Relaxed structures: R-3m PtCoO2(0001) on Pca21 HfO2(210)

8 cells of PtCoO2(0001) on 1 of HfO2(210), with [10-10] along [001]; the film is strained by +3.3% and +0.4% in the plane and −0.5% along its normal. The learned potential PET-MAD placed the film on the substrate, for up to three pairs of terminations. DFT then relaxed up to 6 Å on each side of the interface, with the rest of the substrate held and the rest of the film rigid, and the same atoms of each slab alone.

The slab of Pca21 HfO2(210) alone (32 Hf and 64 O atoms), relaxed in r2SCAN+rVV10:
96
Lattice="5.0371 0 0 0 11.3077 0 0 0 32" pbc="T T F"
O 1.145 0.818 6.959
O 0.89 6.325 6.96
Hf 0.137 10.591 7.629
O 1.354 8.991 7.743
Hf 2.059 5.002 7.786
O 0.923 3.382 7.926
O 3.919 8.879 7.899
O 3.427 3.358 8.005
O 3.421 0.025 8.316
Hf 2.258 1.742 8.349
Hf 0.121 7.396 8.469
O 3.447 6.15 8.673
Hf 2.619 9.496 9.335
O 0.901 10.839 9.438
O 0.978 5.498 9.479
Hf 4.829 3.634 9.622
O 1.148 2.039 10.049
O 3.681 1.97 10.248
O 1.318 8.009 10.172
O 3.848 7.971 10.36
O 3.191 4.414 10.667
Hf 2.591 6.344 10.697
Hf 4.982 0.486 11.02
O 3.268 10.613 10.972
O 0.644 3.852 11.686
Hf 2.443 2.752 11.755
Hf 0.015 8.207 12.039
O 0.719 10.094 12.047
O 1.261 6.49 12.355
O 1.261 1.196 12.542
O 3.779 6.416 12.496
O 3.779 1.123 12.684
O 3.213 8.821 12.963
Hf 2.522 10.729 12.988
O 3.213 3.809 13.297
Hf 0.003 4.918 13.29
Hf 2.522 7.142 14.064
O 0.694 8.252 14.057
Hf 0.003 1.331 14.367
O 0.694 3.239 14.391
O 1.261 10.938 14.671
O 3.779 10.864 14.812
O 1.261 5.644 14.858
O 3.779 5.571 15
O 3.213 1.961 15.279
Hf 2.522 3.869 15.304
O 3.213 8.257 15.613
Hf 0.003 9.366 15.606
Hf 2.522 0.283 16.38
O 0.694 1.392 16.373
Hf 0.003 5.779 16.683
O 0.694 7.687 16.707
O 1.261 4.078 16.987
O 3.779 4.004 17.128
O 1.261 10.092 17.174
O 3.779 10.018 17.316
O 3.213 6.409 17.595
Hf 2.522 8.317 17.62
O 3.213 1.397 17.929
Hf 0.003 2.506 17.922
Hf 2.522 4.73 18.696
O 0.694 5.839 18.689
O 0.694 0.827 19.023
Hf 0.003 10.227 18.999
O 1.261 8.525 19.303
O 3.779 8.452 19.444
O 1.261 3.232 19.491
O 3.781 3.147 19.674
O 3.235 10.857 19.935
Hf 2.539 1.435 19.956
Hf 4.963 6.896 20.235
O 3.154 5.796 20.292
Hf 2.468 9.157 20.976
O 0.748 10.335 21.012
Hf 0.081 3.296 21.301
O 0.661 5.233 21.327
O 1.34 1.67 21.633
O 1.164 7.677 21.736
O 3.848 1.623 21.825
O 3.668 7.598 21.93
Hf 2.314 6.005 22.368
O 3.5 4.14 22.507
O 3.427 10.101 22.559
Hf 0.107 0.139 22.658
O 0.936 3.499 23.316
Hf 2.649 2.243 23.521
Hf 4.775 7.911 23.629
O 0.917 9.617 23.658
O 0.908 6.295 23.97
O 1.406 0.766 24.087
O 3.441 6.263 24.056
Hf 4.577 4.647 24.203
O 3.88 0.644 24.251
Hf 2.661 10.36 24.375
O 3.419 3.316 25.022
O 3.681 8.83 25.032

The strained slab of R-3m PtCoO2(0001) alone (16 Co, 32 O and 16 Pt atoms), relaxed in r2SCAN+rVV10:
64
Lattice="5.0371 0 0 0 11.3077 0 0 0 23.04" pbc="T T F"
Pt 1.18 1.39 6.673
Pt 3.703 2.803 6.673
Pt 1.186 4.217 6.673
Pt 3.7 5.63 6.673
Pt 1.18 7.044 6.673
Pt 3.703 8.457 6.673
Pt 1.186 9.871 6.672
Pt 3.7 11.284 6.673
O 1.166 1.389 8.695
O 3.684 2.803 8.694
O 1.166 4.216 8.695
O 3.685 5.63 8.694
O 1.166 7.043 8.695
O 3.685 8.457 8.695
O 1.166 9.87 8.694
O 3.684 11.283 8.695
Co 4.535 1.389 9.638
Co 2.016 2.803 9.638
Co 4.535 4.216 9.638
Co 2.016 5.63 9.638
Co 4.534 7.043 9.639
Co 2.016 8.457 9.638
Co 4.535 9.87 9.638
Co 2.016 11.284 9.638
O 2.867 1.389 10.59
O 0.349 2.803 10.59
O 2.867 4.216 10.59
O 0.349 5.63 10.59
O 2.866 7.043 10.59
O 0.349 8.457 10.59
O 2.867 9.87 10.59
O 0.348 11.284 10.59
Pt 2.862 1.391 12.593
Pt 0.343 2.804 12.593
Pt 2.862 4.218 12.593
Pt 0.343 5.631 12.593
Pt 2.862 7.044 12.593
Pt 0.343 8.458 12.593
Pt 2.862 9.871 12.593
Pt 0.343 11.285 12.593
O 2.856 1.391 14.564
O 0.337 2.804 14.564
O 2.856 4.218 14.564
O 0.337 5.631 14.564
O 2.856 7.044 14.564
O 0.337 8.458 14.564
O 2.856 9.871 14.564
O 0.337 11.285 14.564
Co 1.191 1.391 15.54
Co 3.709 2.804 15.54
Co 1.191 4.218 15.54
Co 3.709 5.631 15.54
Co 1.191 7.045 15.54
Co 3.709 8.458 15.54
Co 1.191 9.871 15.54
Co 3.709 11.285 15.54
O 4.555 1.391 16.391
O 2.037 2.805 16.391
O 4.555 4.218 16.391
O 2.037 5.631 16.391
O 4.555 7.045 16.391
O 2.037 8.458 16.391
O 4.555 9.872 16.391
O 2.037 11.285 16.391
